Relaxed structures from a DFT study of W(NtBu)2(NMe2)2 adsorbed on hydroxylated α-Al2O3(0001), with 15.3 bridging OH per nm²

They can include metastable forms and reference structures, such as a clean host or a free molecule. Learned potentials proposed many of the starting structures, and made any amorphous part.

A slab (Al49C12H51N4O84W), relaxed in r2SCAN+rVV10 with the first 35 atoms held:
201
Lattice="12.5758 0 0 -6.2879 10.891 0 0 0 31" pbc="T T F"
Al 0.001 0 5
Al 8.085 1.556 5
Al 3.594 3.112 5
Al -0.897 4.668 5
Al 7.187 6.224 5
Al 2.696 7.78 5
Al -1.796 9.335 5
O 11.002 0.59 5.137
O 1.299 1.069 5.137
O 3.871 1.453 5.137
O 6.511 2.146 5.137
O 9.383 2.625 5.137
O -0.621 3.009 5.137
O 2.019 3.702 5.137
O 4.892 4.181 5.137
O 7.464 4.565 5.137
O -2.472 5.258 5.137
O 0.401 5.737 5.137
O 2.972 6.121 5.137
O 5.612 6.814 5.137
O -4.091 7.293 5.137
O -1.519 7.677 5.137
O 1.121 8.369 5.137
O 3.994 8.848 5.137
O 6.565 9.233 5.137
O -3.37 9.925 5.137
O -0.498 10.404 5.137
O 2.074 10.789 5.137
Al 5.391 1.038 6.002
Al 0.899 2.594 6.002
Al 8.984 4.149 6.002
Al 4.492 5.705 6.002
Al 0.001 7.261 6.002
Al -4.49 8.817 6.002
Al 3.594 10.373 6.002
Al 2.696 0.519 6.281
Al 10.78 2.075 6.281
Al 6.289 3.631 6.281
Al 1.797 5.187 6.281
Al -2.694 6.742 6.281
Al 5.39 8.298 6.281
Al 0.899 9.854 6.28
O 4.275 0.066 7.28
O 6.789 0.559 7.277
O 9.598 0.933 7.279
O -0.216 1.621 7.282
O 2.297 2.115 7.279
O 5.106 2.489 7.279
O 7.869 3.177 7.28
O 10.382 3.671 7.279
O 0.615 4.045 7.279
O 3.376 4.733 7.28
O 5.891 5.227 7.278
O 8.7 5.6 7.279
O -1.114 6.288 7.28
O 1.399 6.782 7.278
O 4.208 7.156 7.279
O 6.97 7.845 7.28
O -3.092 8.339 7.277
O -0.283 8.712 7.278
O 2.479 9.401 7.281
O 4.993 9.894 7.279
O -4.775 10.268 7.279
Al 7.188 6.223 8.15
Al -1.795 9.334 8.149
Al 8.085 1.554 8.15
Al 3.594 3.11 8.153
Al -0.896 4.667 8.151
Al 2.696 7.778 8.151
Al -6.286 10.89 8.151
Al 5.386 1.039 8.612
Al 0.897 2.593 8.612
Al 8.981 4.15 8.611
Al 4.488 5.705 8.611
Al -0.001 7.262 8.611
Al -4.492 8.818 8.611
Al 3.591 10.373 8.611
O 8.362 0.121 9.465
O 11.185 0.476 9.469
O 1.114 0.962 9.468
O 3.865 1.675 9.466
O 6.697 2.034 9.464
O 9.197 2.521 9.467
O -0.622 3.234 9.464
O 2.202 3.589 9.47
O 4.703 4.076 9.463
O 7.462 4.788 9.463
O -2.289 5.146 9.469
O 0.214 5.633 9.467
O 2.971 6.344 9.465
O 5.795 6.701 9.467
O 8.297 7.187 9.463
O -1.521 7.899 9.458
O 1.306 8.257 9.467
O 3.807 8.744 9.466
O 6.565 9.455 9.466
O -3.189 9.814 9.469
O -0.684 10.299 9.464
Al 2.696 0.516 10.399
Al 10.78 2.074 10.384
Al 6.288 3.63 10.383
Al 1.799 5.185 10.386
Al -2.696 6.741 10.384
Al 5.389 8.296 10.385
Al 0.901 9.853 10.389
Al 12.557 0.015 10.72
Al 8.063 1.576 10.722
Al 3.572 3.129 10.725
Al -0.921 4.691 10.722
Al 7.164 6.243 10.721
Al 2.673 7.8 10.723
Al -1.816 9.353 10.716
O 6.935 0.444 11.604
H 4.825 0.601 11.63
O 9.605 1.103 11.575
O -0.416 1.548 11.612
O 2.443 2.002 11.614
H 0.343 2.157 11.612
O 5.12 2.654 11.551
O 7.662 3.097 11.631
O -2.046 3.557 11.609
O 0.62 4.215 11.571
O 3.171 4.652 11.63
O 6.036 5.112 11.604
O 8.702 5.771 11.573
O -1.322 6.211 11.63
O 1.551 6.666 11.614
H -0.571 6.829 11.648
O 4.215 7.324 11.569
O 6.765 7.768 11.626
O -2.943 8.221 11.595
H 7.516 8.386 11.637
O -0.274 8.876 11.559
O 2.272 9.32 11.63
O 5.145 9.777 11.615
O -4.772 10.442 11.59
O -2.214 10.874 11.626
H 8.412 3.716 11.654
H 3.927 5.263 11.653
H 3.023 9.937 11.658
H 7.305 0.166 12.445
H -1.656 3.281 12.442
H 6.418 4.825 12.437
H 1.956 6.38 12.436
H -2.554 7.938 12.425
H 5.56 9.477 12.428
H 9.75 1.387 12.477
H 2.777 1.733 12.474
H 5.307 2.879 12.461
H 0.786 4.492 12.472
H 8.849 6.067 12.471
H 4.381 7.588 12.474
H -0.11 9.108 12.473
H -4.621 10.72 12.496
H 11.997 0.433 13.774
H 5.224 1.158 13.8
H 0.241 2.602 13.767
H -1.972 9.432 13.839
H 4.03 3.562 13.95
H -4.256 8.132 13.894
H 6.685 2.055 14.262
H -1.257 7.86 14.312
C 5.814 1.515 14.646
H 5.539 4.265 14.576
H -3.468 6.681 14.567
C -1.688 8.797 14.682
C 12.37 0.234 14.786
C 0.596 2.506 14.799
C -3.923 7.647 14.814
H 1.481 3.131 14.926
C 4.626 3.728 14.85
H 6.395 10.082 14.863
N 0.916 1.115 15.082
H 6.161 0.642 15.203
H -0.924 9.324 15.258
H 7.778 7.461 15.439
H 11.538 0.392 15.489
H -0.192 2.882 15.469
H 4.043 4.37 15.514
C 4.967 2.409 15.557
C -2.911 8.525 15.564
N 3.735 1.75 15.89
N -3.55 9.764 15.903
W 2.439 0.59 16.209
H 6.681 3.206 16.625
H -1.979 6.876 16.626
C 5.735 2.707 16.85
C -2.478 7.821 16.855
H 5.947 1.779 17.384
H -1.789 8.455 17.416
H 5.148 3.355 17.503
H -3.344 7.612 17.485
N 2.009 0.746 18.115
H 2.648 2.737 18.285
H -4.942 9.658 18.327
C 2.231 1.945 18.903
C -4.81 10.557 18.927
H 1.292 2.304 19.344
H -5.781 10.832 19.36
H 2.928 1.743 19.73
H -4.13 10.326 19.759

A slab (Al49C12H51N4O84W), relaxed in r2SCAN+rVV10 with the first 35 atoms held:
201
Lattice="12.5758 0 0 -6.2879 10.891 0 0 0 31" pbc="T T F"
Al 0.001 0 5
Al 8.085 1.556 5
Al 3.594 3.112 5
Al -0.897 4.668 5
Al 7.187 6.224 5
Al 2.696 7.78 5
Al -1.796 9.335 5
O 11.002 0.59 5.137
O 1.299 1.069 5.137
O 3.871 1.453 5.137
O 6.511 2.146 5.137
O 9.383 2.625 5.137
O -0.621 3.009 5.137
O 2.019 3.702 5.137
O 4.892 4.181 5.137
O 7.464 4.565 5.137
O -2.472 5.258 5.137
O 0.401 5.737 5.137
O 2.972 6.121 5.137
O 5.612 6.814 5.137
O -4.091 7.293 5.137
O -1.519 7.677 5.137
O 1.121 8.369 5.137
O 3.994 8.848 5.137
O 6.565 9.233 5.137
O -3.37 9.925 5.137
O -0.498 10.404 5.137
O 2.074 10.789 5.137
Al 5.391 1.038 6.002
Al 0.899 2.594 6.002
Al 8.984 4.149 6.002
Al 4.492 5.705 6.002
Al 0.001 7.261 6.002
Al -4.49 8.817 6.002
Al 3.594 10.373 6.002
Al 2.696 0.519 6.281
Al 10.78 2.075 6.281
Al 6.289 3.631 6.28
Al 1.797 5.187 6.281
Al -2.694 6.743 6.281
Al 5.39 8.299 6.281
Al 0.899 9.854 6.281
O 4.275 0.066 7.281
O 6.788 0.56 7.277
O 9.598 0.933 7.278
O -0.216 1.622 7.281
O 2.298 2.115 7.278
O 5.106 2.489 7.278
O 7.868 3.178 7.279
O 10.382 3.672 7.278
O 0.615 4.045 7.278
O 3.377 4.734 7.281
O 5.891 5.228 7.278
O 8.7 5.601 7.279
O -1.115 6.289 7.281
O 1.399 6.782 7.278
O 4.208 7.157 7.279
O 6.969 7.845 7.282
O -3.092 8.339 7.278
O -0.284 8.712 7.278
O 2.479 9.401 7.28
O 4.992 9.894 7.279
O -4.776 10.268 7.28
Al 8.086 1.556 8.148
Al 7.188 6.223 8.149
Al 0 0 8.152
Al 3.594 3.111 8.15
Al -0.896 4.667 8.152
Al 2.696 7.779 8.151
Al -1.795 9.334 8.151
Al 5.387 1.039 8.611
Al 0.896 2.594 8.611
Al 8.982 4.151 8.61
Al 4.489 5.707 8.611
Al -0.002 7.263 8.612
Al -4.496 8.819 8.612
Al 3.591 10.373 8.612
O 8.359 0.122 9.461
O 11.185 0.478 9.467
O 1.113 0.965 9.465
O 3.869 1.678 9.464
O 6.694 2.037 9.466
O 9.196 2.523 9.462
O -0.623 3.233 9.463
O 2.204 3.59 9.466
O 4.706 4.077 9.466
O 7.462 4.789 9.463
O -2.289 5.146 9.471
O 0.212 5.63 9.463
O 2.973 6.346 9.464
O 5.793 6.701 9.473
O 8.3 7.188 9.465
O -1.521 7.901 9.465
O 1.305 8.26 9.464
O 3.808 8.743 9.468
O 6.561 9.456 9.468
O -3.188 9.813 9.47
O -0.686 10.3 9.464
Al 2.696 0.52 10.386
Al 10.78 2.074 10.384
Al 6.288 3.63 10.384
Al 1.797 5.186 10.383
Al -2.692 6.742 10.387
Al 5.388 8.297 10.398
Al 0.898 9.854 10.387
Al 12.553 0.018 10.724
Al 8.062 1.576 10.717
Al 3.571 3.136 10.722
Al -0.919 4.688 10.726
Al 7.167 6.242 10.716
Al 2.675 7.799 10.72
Al -1.819 9.358 10.723
O 6.931 0.447 11.6
H 4.825 0.601 11.647
O 9.603 1.108 11.562
O -0.418 1.543 11.622
O 2.448 2.002 11.612
H 0.336 2.157 11.642
O 5.112 2.66 11.569
O 7.664 3.097 11.63
O -2.041 3.555 11.614
H 8.419 3.71 11.648
O 0.625 4.21 11.566
O 3.168 4.657 11.626
O 6.046 5.111 11.614
O 8.707 5.768 11.57
O -1.318 6.211 11.632
O 1.531 6.671 11.583
H -0.562 6.823 11.644
O 4.209 7.331 11.592
O 6.772 7.77 11.614
O -2.942 8.223 11.615
H 7.521 8.39 11.618
O -0.279 8.885 11.57
O 2.274 9.323 11.624
O 5.134 9.784 11.612
H 3.029 9.936 11.643
O -4.767 10.438 11.569
O -2.219 10.88 11.628
H 3.916 5.279 11.656
H 7.3 0.185 12.447
H 2.85 1.713 12.435
H -1.64 3.257 12.435
H 6.456 4.805 12.427
H 1.864 6.402 12.441
H -2.534 7.936 12.436
H 9.735 1.401 12.463
H 5.274 2.926 12.474
H 0.814 4.446 12.473
H 8.876 6.032 12.474
H 4.347 7.622 12.496
H -0.12 9.146 12.477
H 5.458 9.522 12.478
H -4.611 10.708 12.473
H 6.467 6.75 13.754
H 1.519 8.226 13.753
H 7.394 8.878 13.828
H 11.145 1.222 13.928
H 2.512 10.871 13.892
H 2.665 5.807 14.075
H 8.129 1.581 14.317
H 0.022 7.437 14.297
H 10.361 2.703 14.544
C 0.925 7.96 14.629
C 8.531 0.644 14.717
H 1.083 5.225 14.656
C 10.797 1.738 14.826
C 6.115 6.842 14.788
C 6.99 9.087 14.826
H 5.214 6.241 14.91
H 6.71 10.14 14.89
C 2.018 5.712 14.951
N 5.833 8.241 15.082
H 0.632 8.882 15.136
H 7.755 0.152 15.305
H -0.908 1.929 15.456
H 6.89 6.442 15.46
C 9.765 0.896 15.59
C 1.733 7.079 15.589
H -4.781 8.902 15.553
H 2.533 5.063 15.661
N 2.991 7.699 15.895
N 4.087 10.536 15.94
W 4.33 8.806 16.22
H 8.88 2.582 16.633
H -0.013 6.4 16.688
C 9.354 1.627 16.874
C 0.948 6.879 16.891
H 8.65 1.019 17.444
H 0.765 7.843 17.369
H 10.228 1.821 17.498
H 1.51 6.251 17.584
N 4.769 8.618 18.121
H 4.144 6.617 18.236
H 5.42 10.593 18.386
C 4.548 7.398 18.877
C 5.288 9.68 18.963
H 5.485 7.035 19.318
H 6.255 9.399 19.399
H 3.841 7.573 19.7
H 4.599 9.887 19.794

A slab (Al49C12H51N4O84W), relaxed in r2SCAN+rVV10 with the first 35 atoms held:
201
Lattice="12.5758 0 0 -6.2879 10.891 0 0 0 31" pbc="T T F"
Al 0.001 0 5
Al 8.085 1.556 5
Al 3.594 3.112 5
Al -0.897 4.668 5
Al 7.187 6.224 5
Al 2.696 7.78 5
Al -1.796 9.335 5
O 11.002 0.59 5.137
O 1.299 1.069 5.137
O 3.871 1.453 5.137
O 6.511 2.146 5.137
O 9.383 2.625 5.137
O -0.621 3.009 5.137
O 2.019 3.702 5.137
O 4.892 4.181 5.137
O 7.464 4.565 5.137
O -2.472 5.258 5.137
O 0.401 5.737 5.137
O 2.972 6.121 5.137
O 5.612 6.814 5.137
O -4.091 7.293 5.137
O -1.519 7.677 5.137
O 1.121 8.369 5.137
O 3.994 8.848 5.137
O 6.565 9.233 5.137
O -3.37 9.925 5.137
O -0.498 10.404 5.137
O 2.074 10.789 5.137
Al 5.391 1.038 6.002
Al 0.899 2.594 6.002
Al 8.984 4.149 6.002
Al 4.492 5.705 6.002
Al 0.001 7.261 6.002
Al -4.49 8.817 6.002
Al 3.594 10.373 6.002
Al 2.696 0.519 6.281
Al 10.78 2.076 6.281
Al 6.287 3.632 6.282
Al 1.799 5.186 6.281
Al -2.695 6.743 6.281
Al 5.39 8.299 6.281
Al 0.899 9.853 6.28
O 4.28 0.061 7.28
O 6.791 0.557 7.28
O 9.592 0.934 7.282
O -0.218 1.624 7.281
O 2.3 2.112 7.276
O 5.107 2.486 7.282
O 7.865 3.18 7.282
O 10.38 3.671 7.279
O 0.615 4.042 7.277
O 3.382 4.731 7.277
O 5.893 5.227 7.282
O 8.697 5.601 7.281
O -1.112 6.286 7.28
O 1.403 6.78 7.277
O 4.209 7.157 7.28
O 6.968 7.849 7.282
O -3.092 8.337 7.274
O -0.28 8.71 7.278
O 2.477 9.401 7.281
O 4.99 9.898 7.279
O -4.776 10.268 7.277
Al 0.002 0.004 8.15
Al 8.08 1.562 8.149
Al -1.795 9.329 8.148
Al 3.594 3.11 8.154
Al -0.895 4.665 8.151
Al 7.185 6.23 8.16
Al 2.699 7.777 8.153
Al 5.389 1.028 8.611
Al 0.903 2.593 8.613
Al 8.98 4.161 8.609
Al 4.497 5.7 8.613
Al 0.006 7.25 8.607
Al -4.496 8.824 8.612
Al 3.59 10.376 8.608
O 8.357 0.107 9.478
O 11.173 0.493 9.471
O 1.113 0.96 9.456
O 3.875 1.65 9.471
O 6.694 2.022 9.476
O 9.187 2.526 9.462
O -0.624 3.243 9.466
O 2.216 3.58 9.452
O 4.707 4.068 9.471
O 7.464 4.792 9.476
O -2.288 5.15 9.471
O 0.232 5.621 9.462
O 2.98 6.322 9.468
O 5.798 6.704 9.473
O 8.299 7.191 9.457
O -1.515 7.896 9.451
O 1.313 8.234 9.467
O 3.799 8.748 9.463
O 6.555 9.475 9.463
O -3.183 9.809 9.462
O -0.676 10.291 9.474
Al 2.698 0.499 10.412
Al 10.77 2.107 10.376
Al 6.296 3.647 10.381
Al 1.82 5.147 10.396
Al -2.692 6.755 10.389
Al 5.391 8.325 10.372
Al 0.908 9.822 10.379
Al -0.013 0.058 10.719
Al 8.08 1.543 10.717
Al 3.598 3.062 10.729
Al -0.887 4.707 10.721
Al 7.204 6.264 10.742
Al 2.689 7.742 10.728
Al -1.813 9.32 10.716
O 6.915 0.454 11.637
O 9.618 1.242 11.631
O -0.423 1.596 11.592
O 2.446 1.969 11.559
H 0.321 2.223 11.601
O 5.155 2.783 11.628
O 7.655 3.076 11.614
O 10.468 3.644 11.599
O 0.624 4.196 11.585
O 3.16 4.565 11.65
O 6 5.182 11.605
O 8.728 5.895 11.638
O -1.293 6.233 11.594
O 1.581 6.614 11.611
H -0.552 6.861 11.599
O 4.247 7.46 11.609
O 6.765 7.811 11.591
O -2.96 8.231 11.572
H 7.524 8.417 11.636
O -0.26 8.864 11.554
O 2.254 9.274 11.632
O 5.071 9.875 11.604
O -4.784 10.426 11.567
O -2.227 10.812 11.645
H 4.864 0.448 11.673
H 8.509 3.523 11.657
H 3.102 9.733 11.673
H 4.002 5.021 11.758
H 4.663 6.616 11.81
H 10.054 0.419 11.875
H 5.587 1.986 11.944
H 9.14 5.063 11.885
H -1.836 3.248 12.433
H 6.272 4.8 12.444
H -2.739 7.866 12.431
H 5.361 9.477 12.431
H 7.322 0.181 12.466
H 2.506 2.013 12.534
H 0.81 4.433 12.5
H 1.898 6.336 12.476
H -0.092 9.054 12.477
H -4.582 10.685 12.466
H 0.213 7.135 13.632
H -1.135 5.051 13.78
H 5.422 6.462 13.862
H 3.402 0.348 14.009
H 0.973 0.683 14.004
H 3.674 6.681 14.018
H 0.325 2.305 14.201
N 2.42 2.179 14.377
C 4.56 6.297 14.518
C 1.085 1.616 14.568
H 4.445 1.635 14.58
C 3.45 1.196 14.703
H 6.444 4.364 14.655
C 0.256 7.189 14.719
N 4.409 4.886 14.834
N 1.354 5.031 14.849
C -1.077 5.072 14.87
H 1.18 7.695 15.01
H -0.592 7.781 15.073
W 2.728 3.97 15.241
H -1.957 5.61 15.234
H -1.108 4.054 15.264
C 0.203 5.781 15.325
C 5.633 4.338 15.396
H 4.728 6.883 15.434
H 0.883 1.387 15.625
H 3.353 0.823 15.734
H 5.5 3.299 15.701
H 5.959 4.912 16.275
C 0.229 5.882 16.849
N 2.785 3.571 16.949
H -0.636 6.446 17.205
H 1.138 6.388 17.179
H 0.21 4.888 17.296
H 4.084 1.529 18.061
H 1.563 1.569 18.25
H 5.014 3.013 18.32
C 2.864 3.299 18.355
C 4.122 2.462 18.623
H 0.717 3.084 18.596
C 1.624 2.513 18.795
H 3.811 5.199 18.78
H 2.053 5.212 18.983
C 2.955 4.619 19.129
H 4.205 2.225 19.686
H 1.669 2.294 19.864
H 3.076 4.425 20.197

A slab (Al49C12H51N4O84W), relaxed in r2SCAN+rVV10 with the first 35 atoms held:
201
Lattice="12.5758 0 0 -6.2879 10.891 0 0 0 31" pbc="T T F"
Al 0.001 0 5
Al 8.085 1.556 5
Al 3.594 3.112 5
Al -0.897 4.668 5
Al 7.187 6.224 5
Al 2.696 7.78 5
Al -1.796 9.335 5
O 11.002 0.59 5.137
O 1.299 1.069 5.137
O 3.871 1.453 5.137
O 6.511 2.146 5.137
O 9.383 2.625 5.137
O -0.621 3.009 5.137
O 2.019 3.702 5.137
O 4.892 4.181 5.137
O 7.464 4.565 5.137
O -2.472 5.258 5.137
O 0.401 5.737 5.137
O 2.972 6.121 5.137
O 5.612 6.814 5.137
O -4.091 7.293 5.137
O -1.519 7.677 5.137
O 1.121 8.369 5.137
O 3.994 8.848 5.137
O 6.565 9.233 5.137
O -3.37 9.925 5.137
O -0.498 10.404 5.137
O 2.074 10.789 5.137
Al 5.391 1.038 6.002
Al 0.899 2.594 6.002
Al 8.984 4.149 6.002
Al 4.492 5.705 6.002
Al 0.001 7.261 6.002
Al -4.49 8.817 6.002
Al 3.594 10.373 6.002
Al 2.696 0.519 6.281
Al 10.78 2.075 6.28
Al 6.289 3.631 6.281
Al 1.797 5.187 6.281
Al -2.694 6.743 6.281
Al 5.39 8.298 6.281
Al 0.899 9.854 6.281
O 4.275 0.065 7.282
O 6.788 0.558 7.278
O 9.597 0.932 7.278
O -0.217 1.622 7.278
O 2.298 2.116 7.278
O 5.106 2.488 7.279
O 7.868 3.178 7.281
O 10.381 3.671 7.278
O 0.615 4.045 7.279
O 3.377 4.732 7.281
O 5.891 5.227 7.279
O 8.699 5.601 7.279
O -1.115 6.289 7.281
O 1.399 6.782 7.277
O 4.208 7.156 7.279
O 6.971 7.845 7.281
O -3.093 8.339 7.279
O -0.284 8.712 7.281
O 2.479 9.4 7.28
O 4.992 9.894 7.277
O -4.774 10.268 7.278
Al 0.002 -0.001 8.146
Al 8.085 1.555 8.151
Al 3.595 3.11 8.152
Al -0.898 4.667 8.15
Al 7.189 6.223 8.152
Al 2.696 7.776 8.15
Al -1.796 9.333 8.154
Al 5.387 1.036 8.612
Al 0.896 2.596 8.61
Al 8.981 4.151 8.612
Al 4.491 5.705 8.612
Al -0.004 7.262 8.613
Al -4.493 8.817 8.613
Al 3.589 10.372 8.61
O 8.359 0.118 9.464
O 11.183 0.479 9.464
O 1.111 0.968 9.462
O 3.868 1.676 9.466
O 6.692 2.032 9.468
O 9.194 2.517 9.461
O -0.624 3.232 9.459
O 2.203 3.589 9.47
O 4.706 4.075 9.467
O 7.465 4.789 9.467
O -2.291 5.147 9.471
O 0.214 5.632 9.465
O 2.973 6.342 9.463
O 5.798 6.702 9.468
O 8.3 7.188 9.47
O -1.526 7.899 9.467
O 1.308 8.255 9.464
O 3.809 8.743 9.466
O 6.563 9.458 9.461
O -3.19 9.814 9.473
O -0.686 10.297 9.468
Al 2.693 0.518 10.386
Al 10.776 2.074 10.382
Al 6.291 3.629 10.387
Al 1.797 5.185 10.387
Al -2.694 6.741 10.403
Al 5.392 8.298 10.385
Al 0.901 9.849 10.386
Al 12.547 0.023 10.712
Al 8.06 1.572 10.722
Al 3.572 3.133 10.724
Al -0.921 4.685 10.718
Al 7.167 6.243 10.721
Al 2.677 7.798 10.721
Al -1.816 9.35 10.728
O 6.935 0.438 11.611
H 4.829 0.602 11.64
O 9.602 1.097 11.567
O -0.426 1.543 11.626
O 2.451 1.998 11.618
H 0.321 2.165 11.647
O 5.114 2.654 11.572
O 7.662 3.094 11.624
O 10.523 3.551 11.593
O 0.619 4.209 11.566
O 3.172 4.652 11.633
O 6.038 5.111 11.605
O 8.701 5.78 11.592
O -1.32 6.203 11.63
O 1.556 6.665 11.608
H -0.577 6.83 11.643
O 4.219 7.324 11.57
O 6.77 7.772 11.621
O -2.943 8.23 11.62
H 7.526 8.384 11.645
O -0.268 8.865 11.553
O 2.273 9.318 11.63
O 5.14 9.78 11.608
O -4.781 10.449 11.572
O -2.213 10.879 11.628
H 8.418 3.705 11.651
H 3.926 5.268 11.651
H 3.025 9.934 11.653
H 7.327 0.146 12.437
H 2.866 1.711 12.435
H -1.669 3.267 12.426
H 6.418 4.834 12.442
H 1.957 6.372 12.43
H 5.54 9.495 12.433
H 9.77 1.36 12.471
H 5.287 2.922 12.473
H 0.769 4.482 12.471
H 8.855 6.096 12.484
H 4.379 7.582 12.478
H -2.615 7.998 12.496
H -0.07 9.043 12.471
H -4.688 10.788 12.462
H -3.34 10.199 13.7
H 6.482 6.819 13.79
H -1.64 4.635 13.907
H 7.979 4.642 13.907
H 0.333 6.199 13.866
H -1.146 10.041 13.94
H -0.533 3.327 14.416
H 1.443 4.938 14.478
H -4.504 9.137 14.534
H 5.179 5.915 14.585
C -3.583 9.71 14.649
H 6.6 3.825 14.668
C -1.194 4.128 14.765
C 0.737 5.726 14.764
C 6.074 6.521 14.758
C 7.485 4.439 14.859
H -0.383 8.772 14.95
C -1.196 9.498 14.893
N -2.482 8.826 15.007
H 1.283 6.479 15.337
H 5.78 7.424 15.3
H -1.993 3.686 15.362
H -3.745 10.49 15.409
H 8.176 3.856 15.47
C -0.416 5.152 15.597
C 7.104 5.735 15.58
H -1.047 10.238 15.694
N 8.263 6.562 15.772
N -1.283 6.239 15.953
W -2.724 7.244 16.153
H 0.79 3.672 16.627
H 5.63 4.766 16.848
C 0.126 4.504 16.875
C 6.516 5.397 16.956
H -0.696 4.126 17.484
H 0.687 5.232 17.463
H 6.229 6.309 17.482
H 7.253 4.866 17.562
N -2.754 7.766 18.04
H -4.767 8.367 17.961
H -0.778 7.238 18.489
C -3.96 8.258 18.685
C -1.661 7.631 18.985
H -3.78 9.235 19.151
H -1.412 8.601 19.434
H -4.292 7.568 19.473
H -1.938 6.951 19.804

The free adsorbate (C12H30N4W), relaxed in r2SCAN+rVV10:
47
C12H30N4W
W -0.606 0.203 0.313
C -0.431 -3.187 -1.764
C 0.283 -2.742 -0.481
C 1.781 -2.583 -0.751
C 0.061 -3.781 0.625
N -0.285 -1.496 -0.05
H -0.299 -2.436 -2.545
H -1.499 -3.31 -1.581
H -0.027 -4.138 -2.118
H 2.289 -2.229 0.148
H 2.222 -3.536 -1.05
H 1.944 -1.855 -1.546
H -1.005 -3.896 0.829
H 0.557 -3.465 1.545
H 0.464 -4.752 0.327
C 2.713 1.067 -1.333
C 1.813 2.052 -0.584
C 2.562 2.625 0.626
C 1.393 3.19 -1.522
N 0.627 1.393 -0.115
H 3.01 0.252 -0.672
H 2.177 0.641 -2.183
H 3.612 1.568 -1.7
H 1.929 3.334 1.163
H 2.838 1.822 1.311
H 3.469 3.142 0.306
H 0.84 2.792 -2.374
H 2.27 3.726 -1.893
H 0.751 3.898 -0.994
C -2.527 2.042 -1.143
N -2.228 0.701 -0.677
C -3.282 -0.234 -1.023
H -3.441 2.429 -0.672
H -1.707 2.718 -0.913
H -2.69 2.048 -2.23
H -4.233 0.053 -0.554
H -3.026 -1.239 -0.693
H -3.443 -0.255 -2.11
C -1.318 -0.772 3.092
N -0.863 0.322 2.257
C -0.639 1.529 3.03
H -1.444 -1.678 2.502
H -2.277 -0.532 3.572
H -0.593 -0.976 3.893
H -0.264 2.328 2.393
H 0.093 1.348 3.829
H -1.568 1.871 3.507
